Relaxed crystal structures

Cs3VO4 (I-42m), relaxed in PBE:
{"group": "I-42m", "cell": {"a": 7.182, "c": 7.786}, "sites": [["Cs", "2b", 0, 0, 0.5], ["Cs", "4d", 0, 0.5, 0.25], ["V", "2a", 0, 0, 0], ["O", "8i", 0.1393, 0.1393, 0.129]]}
